Relaxed structures from a DFT study of Sn on Au's site at the intrinsic stacking fault on (111) in Au (Fm-3m)

They can include metastable forms, forms that only their symmetry keeps from distorting, and reference structures, such as a clean host or a free molecule. Many lattices were held, and may come from another functional. Learned potentials proposed many of the starting structures, and made any amorphous part.

A periodic cell with the fault and a point defect at one site (131 Au and 1 Sn atoms), relaxed in r2SCAN:
132
Lattice="8.7537 -5.054 0 0 10.108 0 0 0 26.2549" pbc="T T T"
Au 5.836 -3.369 2.356
Au 8.753 -3.369 2.352
Au 4.376 -0.842 2.355
Au 7.295 -0.842 2.356
Au 2.919 1.685 2.352
Au 5.836 1.685 2.356
Au 1.459 4.21 2.355
Au 4.377 4.212 2.356
Au 7.296 4.212 2.355
Au 0 6.739 2.356
Au 2.918 6.739 2.356
Au 1.459 9.264 2.352
Au 7.295 -4.21 4.734
Au 5.831 -1.682 4.732
Au 8.753 -1.686 4.734
Au 1.459 0.842 4.727
Au 4.376 0.844 4.734
Au 7.295 0.842 4.736
Au 2.919 3.368 4.734
Au 5.841 3.372 4.732
Au 1.459 5.891 4.732
Au 4.377 5.896 4.736
Au 0.001 8.423 4.734
Au 2.916 8.423 4.734
Au 7.287 -2.522 7.108
Au 0.001 0 7.112
Au 2.917 0 7.112
Au 5.832 0.004 7.116
Au 8.752 -0.005 7.116
Au 1.459 2.526 7.112
Au 4.385 2.532 7.108
Au 7.3 2.528 7.116
Au 2.919 5.049 7.116
Au 5.839 5.058 7.116
Au 1.459 7.572 7.108
Au 4.372 7.582 7.116
Au 5.829 -3.363 9.495
Au 8.745 -3.364 9.49
Au 4.373 -0.84 9.502
Au 7.286 -0.839 9.495
Au 2.927 1.69 9.49
Au 5.843 1.691 9.495
Au 1.459 4.208 9.502
Au 4.385 4.215 9.495
Au 7.298 4.214 9.502
Au 0.002 6.73 9.495
Au 2.916 6.73 9.495
Au 1.459 9.255 9.49
Au 5.828 -1.68 11.902
Au 8.735 -1.667 11.904
Sn 1.459 0.842 11.926
Au 4.401 0.85 11.904
Au 7.295 0.842 11.901
Au 8.748 3.345 11.904
Au 2.936 3.387 11.904
Au 5.844 3.374 11.902
Au 1.459 5.887 11.902
Au 4.377 5.896 11.901
Au 7.27 5.904 11.904
Au 2.924 8.399 11.904
Au 5.825 -3.362 14.32
Au 8.737 -3.36 14.338
Au 4.371 -0.839 14.321
Au 7.283 -0.837 14.32
Au 2.935 1.694 14.338
Au 5.846 1.692 14.32
Au 1.459 4.205 14.321
Au 4.388 4.217 14.32
Au 7.3 4.215 14.321
Au 0.001 6.726 14.32
Au 2.917 6.726 14.32
Au 1.459 9.246 14.338
Au 2.923 -1.687 16.717
Au 5.838 -1.686 16.713
Au 1.459 0.842 16.716
Au 4.382 0.839 16.717
Au 7.295 0.842 16.715
Au 0 3.375 16.717
Au 2.918 3.375 16.717
Au 5.833 3.368 16.713
Au 8.749 3.367 16.717
Au 1.459 5.899 16.713
Au 4.377 5.896 16.715
Au 7.29 5.893 16.717
Au 4.379 -2.527 19.095
Au 7.296 -2.528 19.093
Au 0 0 19.094
Au 2.918 0 19.094
Au 5.837 -0.001 19.095
Au 1.459 2.527 19.094
Au 4.375 2.526 19.093
Au 7.293 2.527 19.095
Au 0.001 5.056 19.095
Au 2.917 5.056 19.095
Au 5.835 5.053 19.095
Au 1.459 7.583 19.093
Au 5.837 -3.37 21.472
Au 1.459 -0.843 21.474
Au 4.377 -0.842 21.472
Au 7.296 -0.843 21.472
Au 0 1.685 21.474
Au 2.918 1.685 21.474
Au 5.834 1.684 21.472
Au 1.459 4.212 21.472
Au 4.375 4.211 21.472
Au 7.295 4.212 21.472
Au 0 6.74 21.472
Au 2.918 6.74 21.472
Au 7.294 -4.212 23.853
Au 2.918 -1.685 23.853
Au 5.836 -1.685 23.85
Au 1.459 0.842 23.85
Au 4.377 0.842 23.853
Au 7.295 0.842 23.852
Au 0 3.37 23.853
Au 2.918 3.37 23.853
Au 5.836 3.369 23.85
Au 1.459 5.896 23.85
Au 4.377 5.896 23.852
Au -0.001 8.423 23.853
Au 4.377 -2.526 26.231
Au 7.294 -2.526 26.23
Au 0.001 0 26.229
Au 2.917 0 26.229
Au 5.835 0 26.231
Au 1.459 2.526 26.229
Au 4.378 2.528 26.23
Au 7.295 2.528 26.231
Au 0 5.053 26.231
Au 2.917 5.053 26.231
Au 5.837 5.054 26.231
Au 1.459 7.58 26.23

A periodic cell with the fault and a point defect at one site (131 Au and 1 Sn atoms), relaxed in r2SCAN:
132
Lattice="8.7537 -5.054 0 0 10.108 0 0 0 26.2549" pbc="T T T"
Au 5.836 -3.369 2.349
Au 1.459 -0.843 2.35
Au 4.377 -0.843 2.35
Au 7.292 -0.841 2.349
Au 0 1.685 2.35
Au 2.918 1.685 2.345
Au 5.836 1.685 2.35
Au 1.458 4.212 2.35
Au 4.378 4.212 2.35
Au 7.297 4.213 2.349
Au 0 6.739 2.349
Au 2.918 6.736 2.349
Au 7.295 -4.21 4.73
Au 5.834 -1.685 4.73
Au 8.748 -1.682 4.725
Au 1.458 0.842 4.726
Au 4.377 0.842 4.726
Au 7.295 0.844 4.73
Au 2.918 3.37 4.726
Au 5.841 3.372 4.725
Au 1.457 5.895 4.73
Au 4.379 5.895 4.73
Au 0.002 8.422 4.73
Au 2.918 8.417 4.725
Au 7.291 -2.526 7.114
Au 2.918 -0.011 7.102
Au 5.84 -0.003 7.112
Au 8.75 0.003 7.114
Au 1.45 2.532 7.102
Au 4.386 2.532 7.102
Au 7.299 2.528 7.114
Au 2.918 5.059 7.112
Au 5.839 5.057 7.114
Au 8.749 5.051 7.112
Au 1.458 7.577 7.114
Au 4.378 7.577 7.114
Au 5.836 -3.369 9.51
Au 8.734 -3.369 9.511
Au 4.386 -0.859 9.511
Au 7.295 -0.842 9.51
Sn 2.918 1.685 9.523
Au 5.855 1.685 9.511
Au 1.449 4.228 9.511
Au 4.387 4.228 9.511
Au 7.295 4.212 9.51
Au 0 6.739 9.51
Au 2.918 6.739 9.51
Au 1.45 9.249 9.511
Au 5.84 -1.688 11.916
Au 8.749 -1.682 11.921
Au 1.447 0.835 11.934
Au 4.389 0.835 11.934
Au 7.3 0.841 11.916
Au 2.918 3.384 11.934
Au 5.84 3.372 11.921
Au 8.75 3.366 11.916
Au 1.458 5.901 11.916
Au 4.378 5.901 11.916
Au 7.29 5.895 11.916
Au 2.918 8.418 11.921
Au 5.836 -3.369 14.323
Au 8.75 -3.367 14.325
Au 4.377 -0.846 14.325
Au 7.292 -0.84 14.322
Au 2.918 1.685 14.329
Au 5.839 1.687 14.325
Au 1.456 4.213 14.325
Au 4.38 4.213 14.325
Au 7.298 4.214 14.322
Au 0 6.739 14.323
Au 2.918 6.735 14.322
Au 1.459 9.262 14.325
Au 7.294 -4.211 16.713
Au 2.918 -1.686 16.711
Au 5.836 -1.685 16.713
Au 1.458 0.842 16.713
Au 4.377 0.842 16.713
Au 7.295 0.843 16.713
Au -0.001 3.37 16.711
Au 2.918 3.37 16.713
Au 5.837 3.37 16.711
Au 1.458 5.897 16.713
Au 4.377 5.897 16.713
Au 0 8.423 16.713
Au 4.377 -2.526 19.091
Au 7.295 -2.527 19.091
Au 0 0 19.09
Au 2.918 -0.001 19.091
Au 5.836 0 19.09
Au 1.458 2.527 19.091
Au 4.377 2.527 19.091
Au 7.294 2.527 19.091
Au 0 5.054 19.091
Au 2.918 5.054 19.09
Au 5.835 5.054 19.091
Au 1.459 7.582 19.091
Au 5.836 -3.369 21.469
Au 1.459 -0.842 21.47
Au 4.377 -0.842 21.47
Au 7.295 -0.842 21.469
Au 0 1.684 21.47
Au 2.918 1.685 21.467
Au 5.836 1.684 21.47
Au 1.459 4.212 21.47
Au 4.376 4.212 21.47
Au 7.295 4.212 21.469
Au 0 6.739 21.469
Au 2.918 6.739 21.469
Au 7.295 -4.212 23.848
Au 2.918 -1.685 23.847
Au 5.836 -1.684 23.848
Au 1.46 0.843 23.847
Au 4.376 0.843 23.847
Au 7.294 0.842 23.848
Au 0 3.37 23.847
Au 2.918 3.369 23.847
Au 5.836 3.37 23.847
Au 1.459 5.896 23.848
Au 4.377 5.896 23.848
Au 0 8.424 23.848
Au 4.376 -2.527 26.227
Au 7.295 -2.527 26.227
Au 0.001 0.001 26.225
Au 2.918 -0.001 26.225
Au 5.835 0.001 26.225
Au 1.458 2.527 26.225
Au 4.378 2.527 26.225
Au 7.294 2.527 26.227
Au 0 5.053 26.227
Au 2.918 5.053 26.225
Au 5.836 5.053 26.227
Au 1.46 7.581 26.227

A periodic cell with the fault and a point defect at one site (131 Au and 1 Sn atoms), relaxed in r2SCAN:
132
Lattice="8.7537 -5.054 0 0 10.108 0 0 0 26.2549" pbc="T T T"
Au 5.83 -3.366 2.341
Au 1.46 -0.843 2.342
Au 4.377 -0.84 2.347
Au 7.293 -0.843 2.347
Au 0 1.686 2.342
Au 2.923 1.688 2.341
Au 5.838 1.684 2.347
Au 1.461 4.211 2.347
Au 4.377 4.214 2.347
Au 7.294 4.211 2.342
Au 0 6.732 2.341
Au 2.916 6.738 2.347
Au 7.285 -4.206 4.716
Au 2.923 -1.687 4.728
Au 5.833 -1.682 4.731
Au 1.469 0.848 4.716
Au 4.381 0.844 4.731
Au 7.294 0.838 4.731
Au 0 3.375 4.728
Au 2.921 3.372 4.731
Au 5.831 3.367 4.728
Au 1.46 5.892 4.731
Au 4.373 5.898 4.731
Au 0 8.412 4.716
Au 4.377 -2.527 7.127
Au 7.286 -2.511 7.128
Sn 0 0 7.13
Au 2.937 0 7.128
Au 5.836 0 7.127
Au 1.468 2.543 7.128
Au 4.377 2.527 7.127
Au 7.285 2.511 7.128
Au 0 5.054 7.127
Au 2.918 5.054 7.127
Au 5.817 5.054 7.128
Au 1.468 7.565 7.128
Au 5.831 -3.367 9.526
Au 1.47 -0.849 9.54
Au 4.381 -0.844 9.523
Au 7.294 -0.838 9.523
Au 0 1.697 9.54
Au 2.923 1.687 9.526
Au 5.832 1.682 9.523
Au 1.46 4.216 9.523
Au 4.373 4.21 9.523
Au 7.284 4.205 9.54
Au 0 6.733 9.526
Au 2.921 6.736 9.523
Au 7.294 -4.211 11.922
Au 2.924 -1.688 11.923
Au 5.838 -1.683 11.917
Au 1.459 0.843 11.922
Au 4.377 0.84 11.917
Au 7.293 0.844 11.917
Au 0 3.376 11.923
Au 2.916 3.37 11.917
Au 5.83 3.366 11.923
Au 1.461 5.897 11.917
Au 4.377 5.894 11.917
Au 0 8.423 11.922
Au 5.835 -3.369 14.319
Au 1.46 -0.843 14.321
Au 4.378 -0.842 14.321
Au 7.294 -0.842 14.321
Au 0 1.685 14.321
Au 2.918 1.685 14.319
Au 5.836 1.684 14.321
Au 1.46 4.212 14.321
Au 4.376 4.212 14.321
Au 7.294 4.211 14.321
Au 0 6.738 14.319
Au 2.918 6.738 14.321
Au 7.294 -4.211 16.709
Au 2.918 -1.685 16.707
Au 5.836 -1.685 16.708
Au 1.46 0.843 16.709
Au 4.376 0.842 16.708
Au 7.295 0.843 16.708
Au 0 3.369 16.707
Au 2.917 3.369 16.708
Au 5.836 3.369 16.707
Au 1.459 5.897 16.708
Au 4.377 5.896 16.708
Au 0 8.423 16.709
Au 4.377 -2.527 19.086
Au 7.295 -2.527 19.087
Au 0 0 19.085
Au 2.918 0 19.087
Au 5.836 0 19.087
Au 1.458 2.527 19.087
Au 4.377 2.527 19.086
Au 7.294 2.527 19.087
Au 0 5.054 19.086
Au 2.918 5.054 19.087
Au 5.836 5.054 19.087
Au 1.459 7.581 19.087
Au 5.836 -3.369 21.464
Au 1.458 -0.842 21.464
Au 4.377 -0.842 21.465
Au 7.295 -0.843 21.465
Au 0 1.684 21.464
Au 2.918 1.685 21.464
Au 5.836 1.685 21.465
Au 1.459 4.211 21.465
Au 4.377 4.212 21.465
Au 7.295 4.212 21.464
Au 0 6.738 21.464
Au 2.918 6.739 21.465
Au 7.294 -4.211 23.843
Au 2.917 -1.684 23.842
Au 5.836 -1.685 23.844
Au 1.46 0.843 23.843
Au 4.376 0.843 23.844
Au 7.295 0.842 23.844
Au 0 3.368 23.842
Au 2.918 3.369 23.844
Au 5.837 3.37 23.842
Au 1.458 5.896 23.844
Au 4.377 5.897 23.844
Au 0 8.422 23.843
Au 4.374 -2.525 26.221
Au 7.294 -2.527 26.222
Au 0 0 26.217
Au 2.919 0.001 26.222
Au 5.836 0 26.221
Au 1.46 2.527 26.222
Au 4.38 2.529 26.221
Au 7.295 2.526 26.222
Au 0 5.051 26.221
Au 2.918 5.054 26.221
Au 5.835 5.055 26.222
Au 1.459 7.58 26.222

A periodic cell with the fault and a point defect at one site (131 Au and 1 Sn atoms), relaxed in r2SCAN:
132
Lattice="8.7537 -5.054 0 0 10.108 0 0 0 26.2549" pbc="T T T"
Au 5.836 -3.369 2.361
Au 8.735 -3.369 2.361
Au 4.386 -0.858 2.361
Au 7.295 -0.842 2.361
Sn 2.918 1.685 2.362
Au 5.854 1.685 2.361
Au 1.45 4.228 2.361
Au 4.386 4.228 2.361
Au 7.295 4.212 2.361
Au 0 6.739 2.361
Au 2.918 6.739 2.361
Au 1.45 9.25 2.361
Au 5.839 -1.688 4.757
Au 8.749 -1.682 4.76
Au 1.449 0.836 4.773
Au 4.387 0.836 4.773
Au 7.299 0.841 4.757
Au 2.918 3.381 4.773
Au 5.841 3.372 4.76
Au 8.751 3.366 4.757
Au 1.458 5.901 4.757
Au 4.378 5.901 4.757
Au 7.291 5.895 4.757
Au 2.918 8.418 4.76
Au 4.379 -2.526 7.14
Au 7.295 -2.529 7.14
Au 2.918 -0.001 7.146
Au 5.841 -0.003 7.146
Au 1.458 2.528 7.146
Au 4.378 2.528 7.146
Au 7.295 2.525 7.14
Au 0.002 5.055 7.14
Au 2.918 5.061 7.146
Au 5.834 5.055 7.14
Au 8.748 5.051 7.146
Au 1.457 7.582 7.14
Au 5.836 -3.369 9.521
Au 1.458 -0.843 9.521
Au 4.378 -0.843 9.521
Au 7.297 -0.844 9.522
Au -0.001 1.684 9.521
Au 2.918 1.685 9.526
Au 5.837 1.684 9.521
Au 1.459 4.212 9.521
Au 4.377 4.212 9.521
Au 7.292 4.21 9.522
Au 0 6.739 9.521
Au 2.918 6.742 9.522
Au 7.296 -4.212 11.909
Au 2.918 -1.683 11.91
Au 5.836 -1.684 11.909
Au 1.458 0.842 11.91
Au 4.378 0.842 11.91
Au 7.294 0.842 11.909
Au 0.001 3.369 11.91
Au 2.918 3.37 11.91
Au 5.835 3.369 11.91
Au 1.46 5.896 11.909
Au 4.376 5.896 11.909
Au 0 8.424 11.909
Au 5.836 -3.369 14.311
Au 1.458 -0.842 14.311
Au 4.377 -0.842 14.311
Au 7.296 -0.843 14.31
Au 0 1.684 14.311
Au 2.918 1.685 14.309
Au 5.836 1.684 14.311
Au 1.459 4.212 14.311
Au 4.377 4.212 14.311
Au 7.294 4.211 14.31
Au 0 6.739 14.311
Au 2.918 6.74 14.31
Au 7.295 -4.212 16.7
Au 2.918 -1.685 16.699
Au 5.836 -1.684 16.7
Au 1.46 0.843 16.699
Au 4.376 0.843 16.699
Au 7.295 0.842 16.7
Au 0 3.369 16.699
Au 2.918 3.369 16.699
Au 5.836 3.369 16.699
Au 1.459 5.896 16.7
Au 4.377 5.896 16.7
Au 0 8.424 16.7
Au 4.376 -2.527 19.079
Au 7.295 -2.527 19.079
Au 0.001 0.001 19.077
Au 2.918 -0.001 19.078
Au 5.835 0.001 19.077
Au 1.458 2.527 19.078
Au 4.378 2.527 19.078
Au 7.294 2.527 19.079
Au 0 5.053 19.079
Au 2.918 5.053 19.077
Au 5.836 5.053 19.079
Au 1.46 7.581 19.079
Au 5.836 -3.369 21.456
Au 1.459 -0.843 21.456
Au 4.377 -0.843 21.456
Au 7.292 -0.841 21.455
Au -0.001 1.685 21.456
Au 2.918 1.685 21.451
Au 5.837 1.685 21.456
Au 1.458 4.212 21.456
Au 4.378 4.212 21.456
Au 7.297 4.213 21.455
Au 0 6.739 21.456
Au 2.918 6.736 21.455
Au 7.295 -4.21 23.837
Au 5.834 -1.686 23.837
Au 8.748 -1.681 23.831
Au 1.458 0.842 23.831
Au 4.378 0.842 23.831
Au 7.295 0.844 23.837
Au 2.918 3.37 23.831
Au 5.841 3.373 23.831
Au 1.457 5.895 23.837
Au 4.379 5.895 23.837
Au 0.002 8.422 23.837
Au 2.918 8.417 23.831
Au 7.291 -2.526 26.22
Au 2.918 -0.012 26.204
Au 5.841 -0.003 26.217
Au 8.75 0.003 26.22
Au 1.449 2.533 26.204
Au 4.387 2.533 26.204
Au 7.299 2.528 26.22
Au 2.918 5.06 26.217
Au 5.839 5.057 26.22
Au 8.749 5.051 26.217
Au 1.458 7.577 26.22
Au 4.378 7.577 26.22

A periodic cell with the fault and a point defect at one site (131 Au and 1 Sn atoms), relaxed in r2SCAN:
132
Lattice="8.7537 -5.054 0 0 10.108 0 0 0 26.2549" pbc="T T T"
Au 5.831 -3.366 2.377
Au 1.469 -0.848 2.39
Au 4.381 -0.844 2.374
Au 7.294 -0.838 2.374
Au 0 1.697 2.39
Au 2.923 1.688 2.377
Au 5.833 1.682 2.374
Au 1.46 4.216 2.374
Au 4.373 4.21 2.374
Au 7.284 4.206 2.39
Au 0 6.733 2.377
Au 2.921 6.736 2.374
Au 7.294 -4.211 4.764
Au 2.924 -1.688 4.764
Au 5.838 -1.684 4.758
Au 1.46 0.843 4.764
Au 4.377 0.84 4.758
Au 7.293 0.844 4.758
Au 0 3.376 4.764
Au 2.916 3.37 4.758
Au 5.83 3.366 4.764
Au 1.461 5.898 4.758
Au 4.377 5.894 4.758
Au 0 8.422 4.764
Au 4.38 -2.529 7.139
Au 7.295 -2.526 7.138
Au 0 0 7.143
Au 2.919 0 7.138
Au 5.836 0 7.138
Au 1.459 2.528 7.138
Au 4.374 2.525 7.139
Au 7.294 2.527 7.138
Au 0 5.057 7.139
Au 2.918 5.054 7.138
Au 5.835 5.054 7.138
Au 1.46 7.581 7.138
Au 5.837 -3.37 9.517
Au 1.46 -0.843 9.517
Au 4.376 -0.843 9.516
Au 7.295 -0.843 9.516
Au 0 1.686 9.517
Au 2.917 1.684 9.517
Au 5.836 1.685 9.516
Au 1.459 4.211 9.516
Au 4.377 4.211 9.516
Au 7.294 4.211 9.517
Au 0 6.74 9.517
Au 2.918 6.739 9.516
Au 7.295 -4.212 11.905
Au 2.918 -1.684 11.906
Au 5.836 -1.685 11.905
Au 1.459 0.842 11.905
Au 4.377 0.843 11.905
Au 7.295 0.842 11.905
Au 0 3.369 11.906
Au 2.918 3.369 11.905
Au 5.836 3.37 11.906
Au 1.459 5.896 11.905
Au 4.377 5.897 11.905
Au 0 8.424 11.905
Au 5.836 -3.37 14.306
Au 1.459 -0.842 14.306
Au 4.377 -0.843 14.307
Au 7.295 -0.842 14.307
Au 0 1.684 14.306
Au 2.918 1.684 14.306
Au 5.836 1.685 14.307
Au 1.459 4.212 14.307
Au 4.377 4.211 14.307
Au 7.295 4.212 14.306
Au 0 6.739 14.306
Au 2.918 6.739 14.307
Au 7.294 -4.211 16.695
Au 2.917 -1.684 16.694
Au 5.836 -1.685 16.696
Au 1.46 0.843 16.695
Au 4.376 0.843 16.696
Au 7.295 0.843 16.696
Au 0 3.368 16.694
Au 2.918 3.369 16.696
Au 5.837 3.37 16.694
Au 1.459 5.897 16.696
Au 4.377 5.897 16.696
Au 0 8.422 16.695
Au 4.374 -2.525 19.072
Au 7.294 -2.527 19.073
Au 0 0 19.068
Au 2.919 0 19.073
Au 5.836 0 19.073
Au 1.46 2.527 19.073
Au 4.38 2.529 19.072
Au 7.295 2.526 19.073
Au 0 5.051 19.072
Au 2.918 5.054 19.073
Au 5.835 5.054 19.073
Au 1.459 7.58 19.073
Au 5.83 -3.366 21.448
Au 1.46 -0.843 21.448
Au 0 1.686 21.448
Au 2.924 1.688 21.448
Au 7.294 4.211 21.448
Au 0 6.732 21.448
Au 4.377 -0.84 21.454
Au 7.293 -0.844 21.454
Au 5.838 1.684 21.454
Au 1.461 4.21 21.454
Au 4.377 4.214 21.454
Au 2.916 6.738 21.454
Au 7.284 -4.206 23.821
Au 2.923 -1.688 23.834
Au 5.833 -1.682 23.837
Au 1.469 0.848 23.821
Au 4.381 0.844 23.837
Au 7.294 0.838 23.837
Au 0 3.375 23.834
Au 2.921 3.372 23.837
Au 5.831 3.366 23.834
Au 1.46 5.892 23.837
Au 4.373 5.898 23.837
Au 0 8.411 23.821
Au 4.377 -2.527 26.233
Au 7.285 -2.511 26.233
Sn 0 0 26.233
Au 2.937 0 26.233
Au 5.836 0 26.233
Au 1.468 2.543 26.233
Au 4.377 2.527 26.233
Au 7.285 2.511 26.233
Au 0 5.054 26.233
Au 2.918 5.054 26.233
Au 5.817 5.054 26.233
Au 1.468 7.565 26.233
